Relaxed crystal structures

Cu3CdTi4O12 (Im-3), relaxed in PBE:
{"group": "Im-3", "cell": {"a": 7.453}, "sites": [["Cu", "6b", 0, 0.5, 0.5], ["Cd", "2a", 0, 0, 0], ["Ti", "8c", 0.25, 0.25, 0.25], ["O", "24g", 0, 0.1783, 0.3046]]}

Y2TiVO6 (P21/c), relaxed in PBE:
{"group": "P2_1/n", "cell": {"a": 5.308, "b": 5.659, "c": 7.675, "beta": 89.41}, "sites": [["Y", "4e", 0.9804, 0.0695, 0.2489], ["Ti", "2b", 0.5, 0, 0], ["V", "2c", 0, 0.5, 0], ["O", "4e", 0.1153, 0.4566, 0.2542], ["O", "4e", 0.6868, 0.2962, 0.0603], ["O", "4e", 0.6963, 0.3083, 0.4448]]}

CrTiO4 (I41md), relaxed in PBE:
{"group": "I4_1md", "cell": {"a": 6.441, "c": 5.857}, "sites": [["Cr", "4a", 0, 0, 0], ["Ti", "4a", 0, 0, 0.4975], ["O", "8b", 0, 0.2987, 0.0046], ["O", "8b", 0, 0.3044, 0.4971]]}

MnTi2VO8 (Cm), relaxed in PBE:
{"group": "Cm", "cell": {"a": 8.954, "b": 6.432, "c": 5.833, "beta": 130.63}, "sites": [["Mn", "2a", 0, 0, 0], ["Ti", "2a", 0.0238, 0, 0.5206], ["Ti", "2a", 0.4724, 0, 0.2319], ["V", "2a", 0.5277, 0, 0.779], ["O", "2a", 0.3018, 0, 0.8013], ["O", "2a", 0.3114, 0, 0.3144], ["O", "2a", 0.6841, 0, 0.6998], ["O", "2a", 0.6864, 0, 0.168], ["O", "4b", 0.002, 0.195, 0.2496], ["O", "4b", 0.4937, 0.3019, 0.7455]]}

CrTi2MoO8 (Imm2), relaxed in PBE:
{"group": "Imm2", "cell": {"a": 6.536, "b": 6.608, "c": 5.928}, "sites": [["Cr", "2a", 0, 0, 0], ["Ti", "2a", 0, 0, 0.4855], ["Mo", "2b", 0, 0.5, 0.2437], ["Ti", "2b", 0, 0.5, 0.7484], ["O", "4d", 0, 0.2998, 0.0006], ["O", "4d", 0, 0.3004, 0.5073], ["O", "4c", 0.2044, 0, 0.7579], ["O", "4c", 0.196, 0, 0.2556]]}

Ca2FeTiO6 (P21/c), relaxed in PBE:
{"group": "P2_1/n", "cell": {"a": 5.325, "b": 5.372, "c": 7.553, "beta": 89.87}, "sites": [["Ca", "4e", 0.9931, 0.0369, 0.2494], ["Ti", "2b", 0.5, 0, 0], ["Fe", "2c", 0, 0.5, 0], ["O", "4e", 0.0661, 0.4878, 0.2453], ["O", "4e", 0.718, 0.2907, 0.0347], ["O", "4e", 0.7075, 0.2819, 0.4656]]}

Ba2FeTiO6 (I4/mmm), relaxed in PBE:
{"group": "I4/mmm", "cell": {"a": 5.53, "c": 8.538}, "sites": [["Ba", "4d", 0, 0.5, 0.25], ["Fe", "2a", 0, 0, 0], ["Ti", "2b", 0, 0, 0.5], ["O", "4e", 0, 0, 0.2766], ["O", "8h", 0.2382, 0.2382, 0]]}

CaMn2TiO6 (R3), relaxed in PBE:
{"group": "R3", "cell": {"a": 5.178, "c": 14.297}, "sites": [["Mn", "3a", 0, 0, 0.355], ["Ti", "3a", 0, 0, 0.1491], ["Ca", "3a", 0, 0, 0.626], ["Mn", "3a", 0, 0, 0.8411], ["O", "9b", 0.3214, 0.0781, 0.2455], ["O", "9b", 0.6864, 0.9963, 0.7586]]}

MgMn2Ti2O8 (P-1), relaxed in PBE:
{"group": "P-1", "cell": {"a": 5.579, "b": 5.873, "c": 5.923, "alpha": 116.92, "beta": 108.57, "gamma": 95.1}, "sites": [["Mg", "1a", 0, 0, 0], ["Mn", "1c", 0, 0.5, 0], ["Mn", "1d", 0.5, 0, 0], ["Ti", "1b", 0, 0, 0.5], ["Ti", "1g", 0, 0.5, 0.5], ["O", "2i", 0.1794, 0.7119, 0.3885], ["O", "2i", 0.189, 0.2355, 0.4307], ["O", "2i", 0.2122, 0.7222, 0.9206], ["O", "2i", 0.2444, 0.1705, 0.8997]]}

CrTi2O6 (P42/mnm), relaxed in PBE:
{"group": "P4_2/mnm", "cell": {"a": 4.591, "c": 8.804}, "sites": [["Cr", "2a", 0, 0, 0], ["Ti", "4e", 0, 0, 0.3319], ["O", "4f", 0.2987, 0.2987, 0], ["O", "8j", 0.305, 0.305, 0.337]]}

CoFeTi2O6 (R3), relaxed in PBE:
{"group": "R3", "cell": {"a": 5.056, "c": 14.127}, "sites": [["Fe", "3a", 0, 0, 0.3505], ["Co", "3a", 0, 0, 0.6519], ["Ti", "3a", 0, 0, 0.1463], ["Ti", "3a", 0, 0, 0.8541], ["O", "9b", 0.3169, 0.0181, 0.2461], ["O", "9b", 0.6809, 0.986, 0.7536]]}
